Relaxed structures: Ba4P2IBr

In Ba4P2IBr, every Ba atom was replaced by Ca or Pb. Each began in the structure of Ba4P2IBr, and the atoms and the lattice relaxed within its symmetry.

Ba4P2IBr (P2/m), relaxed in PBEsol (GPAW):
{"group": "P2/m", "cell": {"a": 8.083, "b": 4.667, "c": 8.45, "beta": 108.61}, "sites": [["Ba", "2m", 0.2604, 0, 0.7909], ["Ba", "2n", 0.2323, 0.5, 0.2064], ["Br", "1f", 0, 0.5, 0.5], ["I", "1g", 0.5, 0, 0.5], ["P", "1a", 0, 0, 0], ["P", "1e", 0.5, 0.5, 0]]}

Ba4P2IBr (P2/m), relaxed in PBEsol+SOC (our DFT code):
{"group": "P2/m", "cell": {"a": 8.06, "b": 4.653, "c": 8.421, "beta": 108.62}, "sites": [["Ba", "2m", 0.2604, 0, 0.7911], ["Ba", "2n", 0.2322, 0.5, 0.2062], ["Br", "1f", 0, 0.5, 0.5], ["I", "1g", 0.5, 0, 0.5], ["P", "1a", 0, 0, 0], ["P", "1e", 0.5, 0.5, 0]]}

Ba4P2IBr (P2/m), relaxed in LAK (VASP):
{"group": "P2/m", "cell": {"a": 8.253, "b": 4.766, "c": 8.613, "beta": 108.68}, "sites": [["Ba", "2m", 0.2611, 0, 0.7934], ["Ba", "2n", 0.2316, 0.5, 0.2033], ["Br", "1f", 0, 0.5, 0.5], ["I", "1g", 0.5, 0, 0.5], ["P", "1a", 0, 0, 0], ["P", "1e", 0.5, 0.5, 0]]}

Ba4P2IBr (P2/m), relaxed in LC-ωPBE (our DFT code):
{"group": "P2/m", "cell": {"a": 8.173, "b": 4.718, "c": 8.521, "beta": 108.68}, "sites": [["Ba", "2m", 0.2623, 0, 0.7952], ["Ba", "2n", 0.2316, 0.5, 0.2022], ["Br", "1f", 0, 0.5, 0.5], ["I", "1g", 0.5, 0, 0.5], ["P", "1a", 0, 0, 0], ["P", "1e", 0.5, 0.5, 0]]}

Ba4P2IBr (P2/m), relaxed in HSE06 (our DFT code):
{"group": "P2/m", "cell": {"a": 8.179, "b": 4.722, "c": 8.582, "beta": 108.55}, "sites": [["Ba", "2m", 0.262, 0, 0.7948], ["Ba", "2n", 0.2316, 0.5, 0.2025], ["Br", "1f", 0, 0.5, 0.5], ["I", "1g", 0.5, 0, 0.5], ["P", "1a", 0, 0, 0], ["P", "1e", 0.5, 0.5, 0]]}

Ca4P2IBr (P2/m), relaxed in PBEsol (GPAW):
{"group": "P2/m", "cell": {"a": 7.306, "b": 4.222, "c": 7.559, "beta": 108.83}, "sites": [["Br", "1f", 0, 0.5, 0.5], ["Ca", "2m", 0.2642, 0, 0.801], ["Ca", "2n", 0.2293, 0.5, 0.196], ["I", "1g", 0.5, 0, 0.5], ["P", "1a", 0, 0, 0], ["P", "1e", 0.5, 0.5, 0]]}

Ca4P2IBr (P2/m), relaxed in PBEsol+SOC (our DFT code):
{"group": "P2/m", "cell": {"a": 7.292, "b": 4.214, "c": 7.548, "beta": 108.83}, "sites": [["Br", "1f", 0, 0.5, 0.5], ["Ca", "2m", 0.2641, 0, 0.801], ["Ca", "2n", 0.2293, 0.5, 0.1961], ["I", "1g", 0.5, 0, 0.5], ["P", "1a", 0, 0, 0], ["P", "1e", 0.5, 0.5, 0]]}

Ca4P2IBr (P2/m), relaxed in LAK (VASP):
{"group": "P2/m", "cell": {"a": 7.435, "b": 4.294, "c": 7.687, "beta": 108.74}, "sites": [["Br", "1f", 0, 0.5, 0.5], ["Ca", "2m", 0.266, 0, 0.805], ["Ca", "2n", 0.2284, 0.5, 0.1941], ["I", "1g", 0.5, 0, 0.5], ["P", "1a", 0, 0, 0], ["P", "1e", 0.5, 0.5, 0]]}

Ca4P2IBr (P2/m), relaxed in LC-ωPBE (our DFT code):
{"group": "P2/m", "cell": {"a": 7.38, "b": 4.261, "c": 7.635, "beta": 108.86}, "sites": [["Br", "1f", 0, 0.5, 0.5], ["Ca", "2m", 0.2657, 0, 0.8047], ["Ca", "2n", 0.2288, 0.5, 0.1925], ["I", "1g", 0.5, 0, 0.5], ["P", "1a", 0, 0, 0], ["P", "1e", 0.5, 0.5, 0]]}

Ca4P2IBr (P2/m), relaxed in HSE06 (our DFT code):
{"group": "P2/m", "cell": {"a": 7.398, "b": 4.272, "c": 7.675, "beta": 108.79}, "sites": [["Br", "1f", 0, 0.5, 0.5], ["Ca", "2m", 0.2655, 0, 0.8042], ["Ca", "2n", 0.2288, 0.5, 0.193], ["I", "1g", 0.5, 0, 0.5], ["P", "1a", 0, 0, 0], ["P", "1e", 0.5, 0.5, 0]]}

Pb4P2IBr (P2/m), relaxed in PBEsol (GPAW):
{"group": "P2/m", "cell": {"a": 7.31, "b": 4.26, "c": 7.951, "beta": 108.23}, "sites": [["Br", "1f", 0, 0.5, 0.5], ["I", "1g", 0.5, 0, 0.5], ["P", "1a", 0, 0, 0], ["P", "1e", 0.5, 0.5, 0], ["Pb", "2m", 0.263, 0, 0.799], ["Pb", "2n", 0.2293, 0.5, 0.1986]]}

Pb4P2IBr (P2/m), relaxed in PBEsol+SOC (our DFT code):
{"group": "P2/m", "cell": {"a": 7.314, "b": 4.266, "c": 7.92, "beta": 108.35}, "sites": [["Br", "1f", 0, 0.5, 0.5], ["I", "1g", 0.5, 0, 0.5], ["P", "1a", 0, 0, 0], ["P", "1e", 0.5, 0.5, 0], ["Pb", "2m", 0.263, 0, 0.7992], ["Pb", "2n", 0.2296, 0.5, 0.1973]]}

Pb4P2IBr (P2/m), relaxed in LAK (VASP):
{"group": "P2/m", "cell": {"a": 7.593, "b": 4.392, "c": 8.317, "beta": 107.82}, "sites": [["Br", "1f", 0, 0.5, 0.5], ["I", "1g", 0.5, 0, 0.5], ["P", "1a", 0, 0, 0], ["P", "1e", 0.5, 0.5, 0], ["Pb", "2m", 0.2643, 0, 0.8028], ["Pb", "2n", 0.229, 0.5, 0.1947]]}

Pb4P2IBr (P2/m), relaxed in LC-ωPBE (our DFT code):
{"group": "P2/m", "cell": {"a": 7.37, "b": 4.274, "c": 8.05, "beta": 107.95}, "sites": [["Br", "1f", 0, 0.5, 0.5], ["I", "1g", 0.5, 0, 0.5], ["P", "1a", 0, 0, 0], ["P", "1e", 0.5, 0.5, 0], ["Pb", "2m", 0.2648, 0, 0.8018], ["Pb", "2n", 0.2304, 0.5, 0.1959]]}

Pb4P2IBr (P2/m), relaxed in HSE06 (our DFT code):
{"group": "P2/m", "cell": {"a": 7.438, "b": 4.298, "c": 8.091, "beta": 107.92}, "sites": [["Br", "1f", 0, 0.5, 0.5], ["I", "1g", 0.5, 0, 0.5], ["P", "1a", 0, 0, 0], ["P", "1e", 0.5, 0.5, 0], ["Pb", "2m", 0.2635, 0, 0.8009], ["Pb", "2n", 0.2294, 0.5, 0.1957]]}

Pb4P2IBr (P2/m), held on the lattice of Ba4P2IBr, relaxed in r2SCAN (our DFT code):
{"group": "P2/m", "cell": {"a": 8.195, "b": 4.732, "c": 8.565, "beta": 108.63}, "sites": [["Br", "1f", 0, 0.5, 0.5], ["I", "1g", 0.5, 0, 0.5], ["P", "1a", 0, 0, 0], ["P", "1e", 0.5, 0.5, 0], ["Pb", "2m", 0.2701, 0, 0.8157], ["Pb", "2n", 0.2266, 0.5, 0.1821]]}

Pb4P2IBr (P2/m), held on the lattice of Ba4P2IBr, relaxed in PBEsol (GPAW):
{"group": "P2/m", "cell": {"a": 8.083, "b": 4.667, "c": 8.45, "beta": 108.61}, "sites": [["Br", "1f", 0, 0.5, 0.5], ["I", "1g", 0.5, 0, 0.5], ["P", "1a", 0, 0, 0], ["P", "1e", 0.5, 0.5, 0], ["Pb", "2m", 0.2718, 0, 0.8156], ["Pb", "2n", 0.2253, 0.5, 0.1834]]}

Pb4P2IBr (P2/m), held on the lattice of Ba4P2IBr, relaxed in PBEsol+SOC (our DFT code):
{"group": "P2/m", "cell": {"a": 8.06, "b": 4.653, "c": 8.421, "beta": 108.62}, "sites": [["Br", "1f", 0, 0.5, 0.5], ["I", "1g", 0.5, 0, 0.5], ["P", "1a", 0, 0, 0], ["P", "1e", 0.5, 0.5, 0], ["Pb", "2m", 0.2711, 0, 0.8151], ["Pb", "2n", 0.2261, 0.5, 0.1826]]}

Pb4P2IBr (P2/m), held on the lattice of Ba4P2IBr, relaxed in LAK (VASP):
{"group": "P2/m", "cell": {"a": 8.249, "b": 4.764, "c": 8.609, "beta": 108.66}, "sites": [["Br", "1f", 0, 0.5, 0.5], ["I", "1g", 0.5, 0, 0.5], ["P", "1a", 0, 0, 0], ["P", "1e", 0.5, 0.5, 0], ["Pb", "2m", 0.2682, 0, 0.8114], ["Pb", "2n", 0.2272, 0.5, 0.1847]]}

Pb4P2IBr (P2/m), held on the lattice of Ba4P2IBr, relaxed in LC-ωPBE (our DFT code):
{"group": "P2/m", "cell": {"a": 8.174, "b": 4.716, "c": 8.522, "beta": 108.68}, "sites": [["Br", "1f", 0, 0.5, 0.5], ["I", "1g", 0.5, 0, 0.5], ["P", "1a", 0, 0, 0], ["P", "1e", 0.5, 0.5, 0], ["Pb", "2m", 0.272, 0, 0.8178], ["Pb", "2n", 0.2256, 0.5, 0.1802]]}

Pb4P2IBr (P2/m), held on the lattice of Ba4P2IBr, relaxed in HSE06 (our DFT code):
{"group": "P2/m", "cell": {"a": 8.179, "b": 4.722, "c": 8.582, "beta": 108.56}, "sites": [["Br", "1f", 0, 0.5, 0.5], ["I", "1g", 0.5, 0, 0.5], ["P", "1a", 0, 0, 0], ["P", "1e", 0.5, 0.5, 0], ["Pb", "2m", 0.2709, 0, 0.8167], ["Pb", "2n", 0.2266, 0.5, 0.1812]]}
